Relaxed structures from a DFT study of a free-standing (111) film of 8 cation layers cut from cubic P-43m ZrO2; bare

They can include metastable forms, forms that only their symmetry keeps from distorting, and reference structures, such as a clean host or a free molecule. Many lattices were held, and may come from another functional. Learned potentials proposed many of the starting structures, and made any amorphous part.

A film (64 O and 32 Zr atoms), relaxed in r2SCAN+rVV10:
96
Lattice="7.2178 0 0 3.6089 6.2508 0 0 0 36.5" pbc="T T F"
O 5.78 1.129 7.014
O 3.973 4.257 7.015
O 1.858 1.074 7.235
O 7.271 4.199 7.235
Zr 7.343 2.134 7.865
Zr 5.539 5.259 7.865
Zr 3.734 2.254 7.958
Zr 9.15 5.38 7.957
O 3.931 0.222 8.554
O 2.126 3.347 8.555
O 5.441 3.084 8.777
O 3.637 6.21 8.779
O 7.518 2.218 9.951
O 5.715 5.343 9.95
O 3.565 2.083 10.202
O 8.978 5.209 10.202
Zr 0.114 0.074 10.839
Zr 3.707 0.083 10.819
Zr 1.902 3.208 10.819
Zr 5.528 3.2 10.838
O 5.683 1.205 11.438
O 3.878 4.33 11.438
O 1.759 0.995 11.705
O 7.172 4.12 11.705
O 3.862 0.134 12.911
O 2.057 3.26 12.911
O 5.313 3.072 13.198
O 10.727 6.197 13.198
Zr 1.859 1.074 13.789
Zr 5.473 1.081 13.801
Zr 3.669 4.206 13.801
Zr 7.272 4.2 13.789
O 7.444 2.215 14.395
O 5.64 5.34 14.395
O 3.482 2.002 14.683
O 8.895 5.128 14.683
O 5.604 1.147 15.877
O 3.8 4.272 15.877
O 1.634 0.944 16.167
O 7.047 4.069 16.167
Zr 3.596 2.077 16.756
Zr 7.219 2.085 16.775
Zr 5.414 5.211 16.775
Zr 9.009 5.202 16.756
O 3.769 0.093 17.362
O 1.964 3.218 17.362
O 5.215 3.007 17.654
O 10.629 6.132 17.654
O 7.34 2.151 18.846
O 5.536 5.276 18.846
O 3.37 1.946 19.137
O 8.783 5.071 19.137
Zr 5.332 3.08 19.726
Zr 8.956 3.088 19.744
Zr 7.151 6.214 19.743
Zr 10.745 6.206 19.726
O 5.504 1.096 20.333
O 3.699 4.221 20.333
O 1.539 0.885 20.623
O 6.952 4.01 20.623
O 3.663 0.026 21.816
O 1.859 3.15 21.816
O 5.106 2.952 22.103
O 10.52 6.077 22.104
Zr 1.66 0.967 22.697
Zr 5.278 0.968 22.71
Zr 3.474 4.093 22.71
Zr 7.073 4.093 22.697
O 7.234 2.102 23.3
O 5.43 5.226 23.301
O 3.287 1.889 23.588
O 8.7 5.014 23.587
O 5.399 1.012 24.794
O 3.593 4.139 24.793
O 1.446 0.849 25.059
O 6.861 3.975 25.06
Zr 3.405 2.003 25.679
Zr 7.015 1.983 25.658
Zr 5.211 5.108 25.66
Zr 8.819 5.128 25.679
O 3.548 0 26.295
O 8.962 3.123 26.295
O 5.067 2.888 26.546
O 10.482 6.011 26.549
O 7.16 1.994 27.719
O 5.359 5.117 27.721
O 3.175 1.877 27.943
O 8.584 5 27.941
Zr 8.727 3.061 28.54
Zr 6.926 6.19 28.538
Zr 5.227 3 28.632
Zr 10.639 6.124 28.633
O 5.277 0.968 29.261
O 3.472 4.096 29.261
O 1.466 0.723 29.482
O 6.881 3.843 29.486

A film (64 O and 32 Zr atoms), relaxed in r2SCAN+rVV10 with its symmetry held:
96
Lattice="7.2178 0 0 3.6089 6.2508 0 0 0 36.3" pbc="T T F"
O 1.657 0.956 7.016
O 5.561 0.956 7.016
O 3.609 4.338 7.016
O 7.218 4.167 7.181
Zr 7.218 2.047 7.819
Zr 5.382 5.227 7.819
Zr 9.054 5.227 7.819
Zr 3.609 2.084 7.9
O 3.609 0.153 8.533
O 1.937 3.049 8.533
O 5.281 3.049 8.533
O 0 0 8.734
O 7.218 2.274 9.931
O 5.578 5.114 9.931
O 8.857 5.114 9.931
O 3.609 2.084 10.173
Zr 5.42 3.129 10.73
Zr 9.016 3.129 10.73
Zr 7.218 6.243 10.73
Zr 0 0 10.764
O 1.674 0.967 11.42
O 5.543 0.967 11.42
O 3.609 4.317 11.42
O 7.218 4.167 11.638
O 3.609 0.212 12.881
O 1.988 3.02 12.881
O 5.23 3.02 12.881
O 0 0 13.17
Zr 1.808 1.044 13.688
Zr 5.409 1.044 13.688
Zr 3.609 4.163 13.688
Zr 7.218 4.167 13.689
O 7.218 2.25 14.367
O 5.557 5.126 14.367
O 8.879 5.126 14.367
O 3.609 2.084 14.601
O 1.616 0.933 15.821
O 5.602 0.933 15.821
O 3.609 4.385 15.821
O 7.218 4.167 16.125
Zr 3.609 2.084 16.636
Zr 7.218 2.083 16.633
Zr 5.413 5.209 16.633
Zr 9.023 5.209 16.633
O 3.609 0.166 17.311
O 1.948 3.042 17.311
O 5.269 3.042 17.311
O 0 0 17.549
O 7.218 2.303 18.767
O 5.603 5.1 18.767
O 8.833 5.1 18.767
O 3.609 2.084 19.073
Zr 0 0 19.584
Zr 5.415 3.126 19.579
Zr 9.021 3.126 19.579
Zr 7.218 6.249 19.579
O 1.661 0.959 20.258
O 5.557 0.959 20.258
O 3.609 4.333 20.258
O 7.218 4.167 20.497
O 3.609 0.219 21.712
O 1.994 3.016 21.712
O 5.223 3.016 21.712
O 0 0 22.02
Zr 1.809 1.044 22.523
Zr 5.409 1.044 22.523
Zr 3.609 4.162 22.523
Zr 7.218 4.167 22.534
O 7.218 2.244 23.197
O 5.552 5.129 23.197
O 8.884 5.129 23.197
O 3.609 2.084 23.449
O 1.632 0.942 24.665
O 5.586 0.942 24.665
O 3.609 4.366 24.665
O 7.218 4.167 24.952
Zr 3.609 2.084 25.507
Zr 7.218 2.069 25.464
Zr 5.401 5.216 25.464
Zr 9.035 5.216 25.464
O 3.609 0.149 26.169
O 1.934 3.051 26.169
O 5.284 3.051 26.169
O 0 0 26.382
O 7.218 2.269 27.562
O 5.574 5.116 27.562
O 8.862 5.116 27.562
O 3.609 2.084 27.834
Zr 5.441 3.142 28.35
Zr 8.994 3.142 28.35
Zr 7.218 6.219 28.35
Zr 0 0 28.445
O 1.701 0.982 29.108
O 5.516 0.982 29.108
O 3.609 4.286 29.108
O 7.218 4.167 29.284

A film (64 O and 32 Zr atoms), relaxed in r2SCAN+rVV10:
96
Lattice="7.2178 0 0 3.6089 6.2508 0 0 0 36.5" pbc="T T F"
O 1.494 1.346 7.015
O 3.3 4.48 7.009
O 5.307 1.106 7.233
O 7.112 4.229 7.231
Zr 7.06 2.203 7.862
Zr 8.866 5.327 7.863
Zr 3.347 2.136 7.955
Zr 5.147 5.267 7.952
O 3.206 0.197 8.55
O 5.006 3.326 8.551
O 7.188 0.077 8.778
O 8.997 3.205 8.774
O 6.901 2.311 9.946
O 8.705 5.434 9.949
O 3.581 2.073 10.198
O 5.385 5.201 10.199
Zr 3.436 0.072 10.815
Zr 7.046 0.092 10.838
Zr 5.241 3.199 10.814
Zr 8.851 3.218 10.836
O 1.477 1.225 11.435
O 3.283 4.349 11.434
O 5.429 1.058 11.704
O 7.231 4.181 11.704
O 3.315 0.18 12.907
O 5.119 3.307 12.908
O 1.853 3.095 13.195
O 3.658 6.22 13.195
Zr 1.691 1.105 13.799
Zr 5.309 1.103 13.787
Zr 3.496 4.23 13.799
Zr 7.113 4.228 13.787
O 6.942 2.244 14.392
O 8.746 5.37 14.393
O 3.694 2.04 14.682
O 5.498 5.166 14.682
O 1.569 1.181 15.874
O 3.374 4.306 15.874
O 5.538 0.971 16.167
O 7.343 4.096 16.167
Zr 3.577 2.103 16.754
Zr 7.17 2.112 16.775
Zr 5.381 5.229 16.754
Zr 8.974 5.237 16.775
O 3.403 0.12 17.361
O 5.207 3.245 17.361
O 1.961 3.036 17.655
O 3.766 6.162 17.654
O 7.053 2.178 18.846
O 8.858 5.305 18.846
O 3.807 1.97 19.139
O 5.611 5.095 19.14
Zr 1.844 3.103 19.726
Zr 5.437 3.112 19.747
Zr 3.649 6.229 19.726
Zr 7.242 6.237 19.747
O 1.672 1.119 20.334
O 3.476 4.245 20.334
O 5.64 0.909 20.627
O 7.445 4.035 20.627
O 3.516 0.049 21.819
O 5.321 3.175 21.819
O 2.074 2.971 22.108
O 3.878 6.096 22.108
Zr 1.902 0.986 22.714
Zr 5.519 0.984 22.702
Zr 3.706 4.112 22.714
Zr 7.323 4.11 22.702
O 7.162 2.12 23.305
O 8.966 5.245 23.305
O 3.896 1.909 23.594
O 5.7 5.034 23.594
O 1.783 1.033 24.797
O 3.587 4.159 24.797
O 5.733 0.865 25.067
O 7.537 3.991 25.067
Zr 3.774 2.017 25.686
Zr 7.382 1.998 25.664
Zr 5.578 5.142 25.687
Zr 9.187 5.123 25.665
O 3.63 0.016 26.303
O 5.434 3.14 26.302
O 2.115 2.906 26.554
O 3.919 6.031 26.555
O 7.239 2.013 27.725
O 9.042 5.137 27.726
O 4.007 1.891 27.951
O 5.812 5.016 27.951
Zr 5.67 3.076 28.549
Zr 7.473 6.203 28.547
Zr 1.954 3.015 28.639
Zr 3.759 6.139 28.639
O 1.904 0.985 29.269
O 3.708 4.112 29.27
O 5.716 0.742 29.489
O 7.52 3.865 29.491
